Relaxed structures from a DFT study of these cases:
- a 2-atom Mo cluster on Mo(110), with half a layer of O in threefold hollows (2×1)
- a single Mo adatom on Mo(110), with half a layer of O in threefold hollows (2×1)
- a 3-atom Mo cluster on Mo(110), with half a layer of O in threefold hollows (2×1)

They can include metastable forms and reference structures, such as a clean host or a free molecule. Learned potentials proposed many of the starting structures, and made any amorphous part.

A slab (Mo65O8), relaxed in r2SCAN+rVV10 with the first 32 atoms held:
73
Lattice="10.8912 0 0 -3.6304 10.2683 0 0 0 26.3" pbc="T T F"
Mo 0.908 1.284 2
Mo 3.63 1.284 2
Mo 6.353 1.284 2
Mo 9.076 1.284 2
Mo 0 3.851 2
Mo 2.723 3.851 2
Mo 5.446 3.851 2
Mo 8.168 3.851 2
Mo -0.908 6.418 2
Mo 1.815 6.418 2
Mo 4.538 6.418 2
Mo 7.261 6.418 2
Mo -1.815 8.985 2
Mo 0.908 8.985 2
Mo 3.63 8.985 2
Mo 6.353 8.985 2
Mo 0 0 4.223
Mo 2.723 0 4.223
Mo 5.446 0 4.223
Mo 8.168 0 4.223
Mo -0.908 2.567 4.223
Mo 1.815 2.567 4.223
Mo 4.538 2.567 4.223
Mo 7.261 2.567 4.223
Mo -1.815 5.134 4.223
Mo 0.908 5.134 4.223
Mo 3.63 5.134 4.223
Mo 6.353 5.134 4.223
Mo -2.723 7.701 4.223
Mo 0 7.701 4.223
Mo 2.723 7.701 4.223
Mo 5.446 7.701 4.223
Mo 3.645 1.317 6.39
Mo 9.067 1.291 6.423
Mo 2.697 3.874 6.432
Mo 8.166 3.852 6.442
Mo 7.241 6.403 6.42
Mo 0.875 8.989 6.431
Mo 6.328 8.976 6.399
Mo 0.925 1.306 6.46
Mo 6.37 1.283 6.478
Mo -0.009 3.854 6.492
Mo 5.45 3.858 6.483
Mo -0.926 6.431 6.515
Mo 1.774 6.444 6.457
Mo 4.526 6.416 6.486
Mo -1.831 8.97 6.482
Mo 3.622 8.988 6.48
Mo 5.404 0.041 8.636
Mo 2.863 0.135 8.562
Mo 4.481 2.692 8.581
Mo 3.526 5.196 8.635
Mo 8.969 5.19 8.634
Mo 2.548 7.792 8.642
Mo 7.144 10.259 8.578
Mo 1.821 2.539 8.707
Mo 7.313 2.518 8.7
Mo 9.944 2.562 8.659
Mo 0.924 5.098 8.718
Mo 6.384 5.09 8.695
Mo 5.437 7.63 8.674
Mo 8.025 7.748 8.655
Mo 4.539 10.21 8.691
Mo -0.071 7.683 8.825
O 6.768 0.916 9.832
O 0.427 3.473 9.837
O 5.882 3.467 9.807
O -0.502 5.982 9.837
O 4.919 6.019 9.812
O 4.019 8.571 9.799
O 2.372 1.279 10.306
O -1.779 8.114 10.34
Mo -2.264 9.932 10.5

A slab (Mo65O8), relaxed in r2SCAN+rVV10 with the first 32 atoms held:
73
Lattice="10.8912 0 0 -3.6304 10.2683 0 0 0 26.3" pbc="T T F"
Mo 0.908 1.284 2
Mo 3.63 1.284 2
Mo 6.353 1.284 2
Mo 9.076 1.284 2
Mo 0 3.851 2
Mo 2.723 3.851 2
Mo 5.446 3.851 2
Mo 8.168 3.851 2
Mo -0.908 6.418 2
Mo 1.815 6.418 2
Mo 4.538 6.418 2
Mo 7.261 6.418 2
Mo -1.815 8.985 2
Mo 0.908 8.985 2
Mo 3.63 8.985 2
Mo 6.353 8.985 2
Mo 0 0 4.223
Mo 2.723 0 4.223
Mo 5.446 0 4.223
Mo 8.168 0 4.223
Mo -0.908 2.567 4.223
Mo 1.815 2.567 4.223
Mo 4.538 2.567 4.223
Mo 7.261 2.567 4.223
Mo -1.815 5.134 4.223
Mo 0.908 5.134 4.223
Mo 3.63 5.134 4.223
Mo 6.353 5.134 4.223
Mo -2.723 7.701 4.223
Mo 0 7.701 4.223
Mo 2.723 7.701 4.223
Mo 5.446 7.701 4.223
Mo 9.049 1.266 6.412
Mo 2.706 3.86 6.432
Mo 7.246 6.425 6.422
Mo 1.818 6.45 6.421
Mo 0.882 9.004 6.433
Mo 6.348 8.988 6.428
Mo 0.898 1.294 6.484
Mo 3.601 1.311 6.453
Mo 6.335 1.286 6.486
Mo 5.447 3.85 6.492
Mo 8.167 3.845 6.452
Mo -0.006 3.866 6.452
Mo -0.913 6.443 6.46
Mo 4.54 6.422 6.479
Mo -1.821 8.994 6.484
Mo 3.628 8.985 6.485
Mo 5.349 0.096 8.626
Mo 10.802 0.072 8.638
Mo 9.895 2.526 8.597
Mo 4.418 2.674 8.643
Mo 0.952 5.146 8.584
Mo 3.535 5.185 8.644
Mo 9.01 5.249 8.627
Mo 2.626 7.799 8.627
Mo 8.081 7.762 8.636
Mo 7.298 2.537 8.744
Mo 6.389 5.099 8.693
Mo 0.018 7.696 8.682
Mo 5.486 7.657 8.691
Mo 4.548 10.199 8.667
Mo -0.897 10.258 8.706
Mo 1.762 2.599 8.782
O 1.322 0.925 9.848
O 6.763 0.854 9.817
O 5.848 3.469 9.826
O 4.958 6.036 9.809
O -1.401 8.612 9.818
O 4.053 8.586 9.811
O -0.295 5.995 10.005
O 8.978 2.79 10.403
Mo -0.525 4.062 10.511

A slab (Mo65O8), relaxed in RPBE with the first 32 atoms held:
73
Lattice="10.8912 0 0 -3.6304 10.2683 0 0 0 26.3" pbc="T T F"
Mo 0.908 1.284 2
Mo 3.63 1.284 2
Mo 6.353 1.284 2
Mo 9.076 1.284 2
Mo 0 3.851 2
Mo 2.723 3.851 2
Mo 5.446 3.851 2
Mo 8.168 3.851 2
Mo -0.908 6.418 2
Mo 1.815 6.418 2
Mo 4.538 6.418 2
Mo 7.261 6.418 2
Mo -1.815 8.985 2
Mo 0.908 8.985 2
Mo 3.63 8.985 2
Mo 6.353 8.985 2
Mo 0 0 4.223
Mo 2.723 0 4.223
Mo 5.446 0 4.223
Mo 8.168 0 4.223
Mo -0.908 2.567 4.223
Mo 1.815 2.567 4.223
Mo 4.538 2.567 4.223
Mo 7.261 2.567 4.223
Mo -1.815 5.134 4.223
Mo 0.908 5.134 4.223
Mo 3.63 5.134 4.223
Mo 6.353 5.134 4.223
Mo -2.723 7.701 4.223
Mo 0 7.701 4.223
Mo 2.723 7.701 4.223
Mo 5.446 7.701 4.223
Mo 0.886 1.3 6.538
Mo 3.594 1.309 6.491
Mo 6.341 1.287 6.533
Mo 9.056 1.269 6.462
Mo 8.174 3.849 6.492
Mo -0.011 3.858 6.49
Mo 2.705 3.861 6.461
Mo 5.45 3.852 6.533
Mo -0.917 6.442 6.51
Mo 4.546 6.421 6.524
Mo 7.252 6.423 6.47
Mo 1.818 6.457 6.451
Mo -1.825 8.995 6.533
Mo 0.876 9.008 6.471
Mo 3.63 8.987 6.528
Mo 6.344 8.988 6.471
Mo 0.956 5.176 8.613
Mo 5.322 0.069 8.707
Mo 10.782 0.071 8.712
Mo 4.384 2.67 8.711
Mo 3.54 5.186 8.713
Mo 9.032 5.208 8.733
Mo 2.626 7.802 8.688
Mo 8.082 7.759 8.712
Mo 4.536 10.205 8.749
Mo 7.238 2.51 8.768
Mo 9.87 2.553 8.752
Mo 6.396 5.097 8.772
Mo 0 7.701 8.765
Mo 5.477 7.655 8.773
Mo -0.918 10.267 8.791
Mo 1.755 2.61 8.868
O 6.738 0.878 9.912
O 5.843 3.46 9.915
O 4.966 6.029 9.923
O -1.413 8.612 9.937
O 4.05 8.584 9.925
O 1.297 0.925 9.961
O -0.228 6.029 10.124
Mo -0.231 4.055 10.652
O 9.476 2.653 10.783

A slab (Mo65O8), relaxed in PBEsol with the first 32 atoms held:
73
Lattice="10.8912 0 0 -3.6304 10.2683 0 0 0 26.3" pbc="T T F"
Mo 0.908 1.284 2
Mo 3.63 1.284 2
Mo 6.353 1.284 2
Mo 9.076 1.284 2
Mo 0 3.851 2
Mo 2.723 3.851 2
Mo 5.446 3.851 2
Mo 8.168 3.851 2
Mo -0.908 6.418 2
Mo 1.815 6.418 2
Mo 4.538 6.418 2
Mo 7.261 6.418 2
Mo -1.815 8.985 2
Mo 0.908 8.985 2
Mo 3.63 8.985 2
Mo 6.353 8.985 2
Mo 0 0 4.223
Mo 2.723 0 4.223
Mo 5.446 0 4.223
Mo 8.168 0 4.223
Mo -0.908 2.567 4.223
Mo 1.815 2.567 4.223
Mo 4.538 2.567 4.223
Mo 7.261 2.567 4.223
Mo -1.815 5.134 4.223
Mo 0.908 5.134 4.223
Mo 3.63 5.134 4.223
Mo 6.353 5.134 4.223
Mo -2.723 7.701 4.223
Mo 0 7.701 4.223
Mo 2.723 7.701 4.223
Mo 5.446 7.701 4.223
Mo 3.6 1.312 6.433
Mo 9.045 1.264 6.391
Mo 8.167 3.845 6.433
Mo -0.009 3.867 6.427
Mo 2.704 3.86 6.413
Mo -0.914 6.444 6.433
Mo 7.245 6.426 6.401
Mo 1.818 6.452 6.399
Mo 0.881 9.006 6.415
Mo 6.345 8.989 6.408
Mo 0.899 1.295 6.461
Mo 6.333 1.287 6.464
Mo 5.447 3.85 6.471
Mo 4.538 6.423 6.456
Mo -1.822 8.993 6.461
Mo 3.625 8.986 6.46
Mo 9.898 2.521 8.549
Mo 0.949 5.155 8.54
Mo 5.352 0.107 8.588
Mo 10.804 0.072 8.594
Mo 4.421 2.679 8.604
Mo 6.378 5.102 8.647
Mo 3.538 5.198 8.601
Mo 9.016 5.254 8.581
Mo 0.002 7.691 8.635
Mo 5.475 7.661 8.643
Mo 2.632 7.806 8.583
Mo 8.085 7.771 8.592
Mo 4.535 10.204 8.624
Mo 7.292 2.541 8.712
Mo 1.75 2.602 8.734
Mo -0.91 10.263 8.656
O 1.329 0.927 9.799
O 6.769 0.855 9.78
O 5.85 3.469 9.784
O 4.97 6.036 9.764
O -1.389 8.615 9.77
O 4.061 8.586 9.766
O -0.283 5.988 9.965
O 8.961 2.811 10.328
Mo -0.525 4.066 10.45

A slab (Mo66O8), relaxed in r2SCAN+rVV10 with the first 32 atoms held:
74
Lattice="10.8912 0 0 -3.6304 10.2683 0 0 0 26.3" pbc="T T F"
Mo 0.908 1.284 2
Mo 3.63 1.284 2
Mo 6.353 1.284 2
Mo 9.076 1.284 2
Mo 0 3.851 2
Mo 2.723 3.851 2
Mo 5.446 3.851 2
Mo 8.168 3.851 2
Mo -0.908 6.418 2
Mo 1.815 6.418 2
Mo 4.538 6.418 2
Mo 7.261 6.418 2
Mo -1.815 8.985 2
Mo 0.908 8.985 2
Mo 3.63 8.985 2
Mo 6.353 8.985 2
Mo 0 0 4.223
Mo 2.723 0 4.223
Mo 5.446 0 4.223
Mo 8.168 0 4.223
Mo -0.908 2.567 4.223
Mo 1.815 2.567 4.223
Mo 4.538 2.567 4.223
Mo 7.261 2.567 4.223
Mo -1.815 5.134 4.223
Mo 0.908 5.134 4.223
Mo 3.63 5.134 4.223
Mo 6.353 5.134 4.223
Mo -2.723 7.701 4.223
Mo 0 7.701 4.223
Mo 2.723 7.701 4.223
Mo 5.446 7.701 4.223
Mo 9.064 1.267 6.404
Mo 2.72 3.867 6.411
Mo 8.156 3.857 6.422
Mo 1.804 6.441 6.416
Mo 7.249 6.427 6.43
Mo 0.878 9.001 6.446
Mo 6.338 8.965 6.414
Mo 0.912 1.291 6.481
Mo 3.598 1.298 6.458
Mo 6.355 1.284 6.483
Mo 0.007 3.858 6.451
Mo 5.448 3.852 6.489
Mo -0.91 6.432 6.477
Mo 4.54 6.418 6.481
Mo -1.828 8.986 6.495
Mo 3.624 8.982 6.479
Mo 5.358 0.06 8.629
Mo 10.758 0.053 8.595
Mo 9.904 2.609 8.617
Mo 4.449 2.662 8.611
Mo 0.988 5.118 8.605
Mo 3.564 5.212 8.632
Mo 8.984 5.205 8.618
Mo 2.628 7.777 8.629
Mo 7.273 2.508 8.687
Mo 1.804 2.587 8.725
Mo 6.404 5.084 8.705
Mo 0.006 7.646 8.7
Mo 5.492 7.655 8.698
Mo 8.092 7.782 8.664
Mo 4.553 10.206 8.689
Mo -0.867 10.233 8.782
O 6.75 0.873 9.811
O 5.879 3.454 9.822
O 4.967 6.037 9.824
O 4.03 8.578 9.811
O -1.367 8.568 9.881
O -0.413 5.846 9.962
O 2.565 1.345 10.345
Mo -0.288 3.877 10.586
Mo 0.695 1.401 10.662
O -0.233 2.493 11.907

A slab (Mo66O8), relaxed in RPBE with the first 32 atoms held:
74
Lattice="10.8912 0 0 -3.6304 10.2683 0 0 0 26.3" pbc="T T F"
Mo 0.908 1.284 2
Mo 3.63 1.284 2
Mo 6.353 1.284 2
Mo 9.076 1.284 2
Mo 0 3.851 2
Mo 2.723 3.851 2
Mo 5.446 3.851 2
Mo 8.168 3.851 2
Mo -0.908 6.418 2
Mo 1.815 6.418 2
Mo 4.538 6.418 2
Mo 7.261 6.418 2
Mo -1.815 8.985 2
Mo 0.908 8.985 2
Mo 3.63 8.985 2
Mo 6.353 8.985 2
Mo 0 0 4.223
Mo 2.723 0 4.223
Mo 5.446 0 4.223
Mo 8.168 0 4.223
Mo -0.908 2.567 4.223
Mo 1.815 2.567 4.223
Mo 4.538 2.567 4.223
Mo 7.261 2.567 4.223
Mo -1.815 5.134 4.223
Mo 0.908 5.134 4.223
Mo 3.63 5.134 4.223
Mo 6.353 5.134 4.223
Mo -2.723 7.701 4.223
Mo 0 7.701 4.223
Mo 2.723 7.701 4.223
Mo 5.446 7.701 4.223
Mo 9.064 1.272 6.445
Mo 0.912 1.292 6.53
Mo 3.596 1.3 6.499
Mo 6.357 1.283 6.526
Mo 0.006 3.853 6.501
Mo 2.716 3.865 6.458
Mo 5.449 3.853 6.531
Mo 8.159 3.857 6.465
Mo -0.913 6.429 6.518
Mo 1.799 6.438 6.457
Mo 4.54 6.417 6.523
Mo 7.248 6.428 6.469
Mo -1.828 8.988 6.541
Mo 0.874 9.002 6.489
Mo 3.625 8.981 6.522
Mo 6.338 8.97 6.455
Mo 10.758 0.049 8.674
Mo 5.352 0.07 8.703
Mo 9.902 2.599 8.703
Mo 4.449 2.672 8.688
Mo 0.981 5.119 8.69
Mo 3.563 5.223 8.705
Mo 8.992 5.199 8.698
Mo 2.624 7.786 8.704
Mo 8.092 7.782 8.737
Mo 7.268 2.512 8.765
Mo 1.798 2.592 8.825
Mo 6.4 5.089 8.781
Mo -0.005 7.653 8.778
Mo 5.484 7.658 8.776
Mo 4.544 10.21 8.767
Mo -0.877 10.251 8.87
O 6.749 0.873 9.924
O 5.882 3.455 9.934
O 4.973 6.036 9.937
O 4.032 8.578 9.926
O -1.364 8.574 9.995
O -0.401 5.841 10.094
O 2.555 1.352 10.489
Mo -0.306 3.869 10.72
Mo 0.676 1.393 10.794
O -0.275 2.477 12.057

A slab (Mo66O8), relaxed in PBEsol with the first 32 atoms held:
74
Lattice="10.8912 0 0 -3.6304 10.2683 0 0 0 26.3" pbc="T T F"
Mo 0.908 1.284 2
Mo 3.63 1.284 2
Mo 6.353 1.284 2
Mo 9.076 1.284 2
Mo 0 3.851 2
Mo 2.723 3.851 2
Mo 5.446 3.851 2
Mo 8.168 3.851 2
Mo -0.908 6.418 2
Mo 1.815 6.418 2
Mo 4.538 6.418 2
Mo 7.261 6.418 2
Mo -1.815 8.985 2
Mo 0.908 8.985 2
Mo 3.63 8.985 2
Mo 6.353 8.985 2
Mo 0 0 4.223
Mo 2.723 0 4.223
Mo 5.446 0 4.223
Mo 8.168 0 4.223
Mo -0.908 2.567 4.223
Mo 1.815 2.567 4.223
Mo 4.538 2.567 4.223
Mo 7.261 2.567 4.223
Mo -1.815 5.134 4.223
Mo 0.908 5.134 4.223
Mo 3.63 5.134 4.223
Mo 6.353 5.134 4.223
Mo -2.723 7.701 4.223
Mo 0 7.701 4.223
Mo 2.723 7.701 4.223
Mo 5.446 7.701 4.223
Mo 3.596 1.3 6.438
Mo 9.062 1.267 6.385
Mo 0.005 3.857 6.427
Mo 2.721 3.866 6.393
Mo 8.158 3.856 6.404
Mo 1.804 6.442 6.394
Mo 7.25 6.428 6.411
Mo 0.873 9.002 6.43
Mo 6.336 8.966 6.395
Mo 0.912 1.291 6.456
Mo 6.353 1.285 6.46
Mo 5.448 3.854 6.466
Mo -0.912 6.431 6.452
Mo 4.538 6.421 6.457
Mo -1.83 8.987 6.471
Mo 3.621 8.983 6.456
Mo 10.761 0.047 8.551
Mo 5.359 0.073 8.591
Mo 7.264 2.51 8.644
Mo 9.905 2.602 8.571
Mo 4.453 2.669 8.573
Mo 0.988 5.127 8.559
Mo 3.569 5.224 8.587
Mo 8.989 5.205 8.579
Mo 2.632 7.789 8.587
Mo 8.095 7.787 8.619
Mo 4.542 10.211 8.644
Mo 1.798 2.599 8.677
Mo 6.393 5.087 8.659
Mo -0.009 7.644 8.652
Mo 5.482 7.66 8.651
Mo -0.882 10.242 8.742
O 6.759 0.874 9.769
O 5.885 3.456 9.778
O 4.977 6.038 9.778
O -1.356 8.569 9.831
O 4.041 8.579 9.767
O -0.402 5.837 9.919
O 2.554 1.368 10.278
Mo -0.291 3.877 10.531
Mo 0.684 1.407 10.601
O -0.244 2.494 11.847

A slab (Mo67O8), relaxed in r2SCAN+rVV10 with the first 32 atoms held:
75
Lattice="10.8912 0 0 -3.6304 10.2683 0 0 0 26.3" pbc="T T F"
Mo 0.908 1.284 2
Mo 3.63 1.284 2
Mo 6.353 1.284 2
Mo 9.076 1.284 2
Mo 0 3.851 2
Mo 2.723 3.851 2
Mo 5.446 3.851 2
Mo 8.168 3.851 2
Mo -0.908 6.418 2
Mo 1.815 6.418 2
Mo 4.538 6.418 2
Mo 7.261 6.418 2
Mo -1.815 8.985 2
Mo 0.908 8.985 2
Mo 3.63 8.985 2
Mo 6.353 8.985 2
Mo 0 0 4.223
Mo 2.723 0 4.223
Mo 5.446 0 4.223
Mo 8.168 0 4.223
Mo -0.908 2.567 4.223
Mo 1.815 2.567 4.223
Mo 4.538 2.567 4.223
Mo 7.261 2.567 4.223
Mo -1.815 5.134 4.223
Mo 0.908 5.134 4.223
Mo 3.63 5.134 4.223
Mo 6.353 5.134 4.223
Mo -2.723 7.701 4.223
Mo 0 7.701 4.223
Mo 2.723 7.701 4.223
Mo 5.446 7.701 4.223
Mo 9.061 1.263 6.407
Mo 0.007 3.872 6.43
Mo 2.74 3.867 6.412
Mo 8.167 3.854 6.436
Mo 1.802 6.435 6.418
Mo 7.254 6.431 6.434
Mo 3.613 8.963 6.45
Mo 6.34 8.967 6.43
Mo 0.915 1.283 6.476
Mo 3.6 1.304 6.451
Mo 6.338 1.28 6.472
Mo 5.451 3.855 6.485
Mo -0.913 6.441 6.483
Mo 4.544 6.415 6.476
Mo -1.833 8.99 6.497
Mo 0.882 9.006 6.472
Mo 5.408 0.129 8.626
Mo 9.912 2.573 8.591
Mo 0.975 5.135 8.597
Mo 3.556 5.241 8.621
Mo 9.015 5.21 8.634
Mo 2.639 7.759 8.621
Mo 10.78 0.083 8.716
Mo 7.208 2.511 8.672
Mo 1.806 2.65 8.675
Mo 4.447 2.589 8.677
Mo 6.412 5.065 8.7
Mo 5.505 7.642 8.691
Mo 0.007 7.66 8.695
Mo 8.113 7.793 8.667
Mo 4.556 10.149 8.669
Mo -0.848 10.24 8.752
O 4.982 6.016 9.812
O 4.037 8.523 9.815
O 5.858 3.466 9.857
O -1.323 8.589 9.893
O 6.966 0.882 10.028
O -0.38 5.742 10.051
O 2.813 1.518 10.219
Mo 0.882 1.458 10.642
Mo 8.849 1.491 10.599
Mo -0.38 3.794 10.607
O -0.593 2.158 11.801

A slab (Mo67O8), relaxed in RPBE with the first 32 atoms held:
75
Lattice="10.8912 0 0 -3.6304 10.2683 0 0 0 26.3" pbc="T T F"
Mo 0.908 1.284 2
Mo 3.63 1.284 2
Mo 6.353 1.284 2
Mo 9.076 1.284 2
Mo 0 3.851 2
Mo 2.723 3.851 2
Mo 5.446 3.851 2
Mo 8.168 3.851 2
Mo -0.908 6.418 2
Mo 1.815 6.418 2
Mo 4.538 6.418 2
Mo 7.261 6.418 2
Mo -1.815 8.985 2
Mo 0.908 8.985 2
Mo 3.63 8.985 2
Mo 6.353 8.985 2
Mo 0 0 4.223
Mo 2.723 0 4.223
Mo 5.446 0 4.223
Mo 8.168 0 4.223
Mo -0.908 2.567 4.223
Mo 1.815 2.567 4.223
Mo 4.538 2.567 4.223
Mo 7.261 2.567 4.223
Mo -1.815 5.134 4.223
Mo 0.908 5.134 4.223
Mo 3.63 5.134 4.223
Mo 6.353 5.134 4.223
Mo -2.723 7.701 4.223
Mo 0 7.701 4.223
Mo 2.723 7.701 4.223
Mo 5.446 7.701 4.223
Mo 0.914 1.283 6.534
Mo 3.594 1.307 6.487
Mo 6.34 1.28 6.507
Mo 9.062 1.266 6.453
Mo 0.011 3.865 6.487
Mo 2.73 3.868 6.455
Mo 5.451 3.856 6.526
Mo 8.171 3.853 6.479
Mo -0.913 6.438 6.524
Mo 1.799 6.433 6.457
Mo 4.543 6.416 6.518
Mo 7.254 6.429 6.473
Mo -1.836 8.991 6.542
Mo 0.877 9.007 6.514
Mo 3.615 8.964 6.489
Mo 6.336 8.97 6.472
Mo 5.391 0.131 8.687
Mo 4.459 2.637 8.717
Mo 9.914 2.565 8.687
Mo 0.969 5.134 8.687
Mo 3.555 5.243 8.698
Mo 9.025 5.206 8.713
Mo 2.632 7.772 8.689
Mo 8.113 7.792 8.741
Mo 4.54 10.156 8.746
Mo 2.784 0.001 8.843
Mo 10.767 0.071 8.804
Mo 7.218 2.507 8.75
Mo 1.811 2.644 8.8
Mo 6.414 5.075 8.775
Mo 5.493 7.643 8.769
Mo -0.003 7.673 8.76
O 4.986 6.013 9.926
O 4.03 8.521 9.928
O 5.871 3.468 9.955
O -1.316 8.595 9.999
O 6.949 0.881 10.142
O -0.376 5.719 10.193
O 2.764 1.451 10.415
Mo 8.828 1.479 10.735
Mo 0.844 1.431 10.792
Mo -0.395 3.776 10.754
O -0.63 2.143 11.983

A slab (Mo67O8), relaxed in PBEsol with the first 32 atoms held:
75
Lattice="10.8912 0 0 -3.6304 10.2683 0 0 0 26.3" pbc="T T F"
Mo 0.908 1.284 2
Mo 3.63 1.284 2
Mo 6.353 1.284 2
Mo 9.076 1.284 2
Mo 0 3.851 2
Mo 2.723 3.851 2
Mo 5.446 3.851 2
Mo 8.168 3.851 2
Mo -0.908 6.418 2
Mo 1.815 6.418 2
Mo 4.538 6.418 2
Mo 7.261 6.418 2
Mo -1.815 8.985 2
Mo 0.908 8.985 2
Mo 3.63 8.985 2
Mo 6.353 8.985 2
Mo 0 0 4.223
Mo 2.723 0 4.223
Mo 5.446 0 4.223
Mo 8.168 0 4.223
Mo -0.908 2.567 4.223
Mo 1.815 2.567 4.223
Mo 4.538 2.567 4.223
Mo 7.261 2.567 4.223
Mo -1.815 5.134 4.223
Mo 0.908 5.134 4.223
Mo 3.63 5.134 4.223
Mo 6.353 5.134 4.223
Mo -2.723 7.701 4.223
Mo 0 7.701 4.223
Mo 2.723 7.701 4.223
Mo 5.446 7.701 4.223
Mo 0.914 1.283 6.449
Mo 3.6 1.306 6.431
Mo 9.059 1.262 6.384
Mo 0.006 3.876 6.406
Mo 2.74 3.869 6.393
Mo 8.167 3.852 6.422
Mo 1.802 6.436 6.395
Mo 7.254 6.431 6.413
Mo 3.61 8.964 6.428
Mo 6.337 8.967 6.41
Mo 6.335 1.281 6.451
Mo 5.453 3.854 6.463
Mo -0.917 6.441 6.456
Mo 4.543 6.415 6.452
Mo -1.836 8.992 6.47
Mo 0.879 9.007 6.458
Mo 9.915 2.568 8.542
Mo 5.423 0.136 8.596
Mo 7.204 2.509 8.638
Mo 4.441 2.587 8.645
Mo 1.799 2.667 8.622
Mo 0.969 5.146 8.557
Mo 3.56 5.244 8.578
Mo 9.024 5.216 8.595
Mo 5.495 7.639 8.644
Mo -0.004 7.668 8.637
Mo 2.643 7.769 8.573
Mo 8.122 7.798 8.622
Mo 4.547 10.143 8.629
Mo 10.778 0.076 8.672
Mo 6.404 5.066 8.653
Mo -0.865 10.256 8.704
O 5.864 3.465 9.807
O 4.99 6.01 9.766
O 4.048 8.515 9.773
O -1.312 8.595 9.835
O 6.986 0.886 9.993
O -0.377 5.714 10.02
O 2.827 1.562 10.134
Mo 8.87 1.482 10.543
Mo 0.892 1.457 10.576
Mo -0.375 3.779 10.552
O -0.576 2.146 11.735
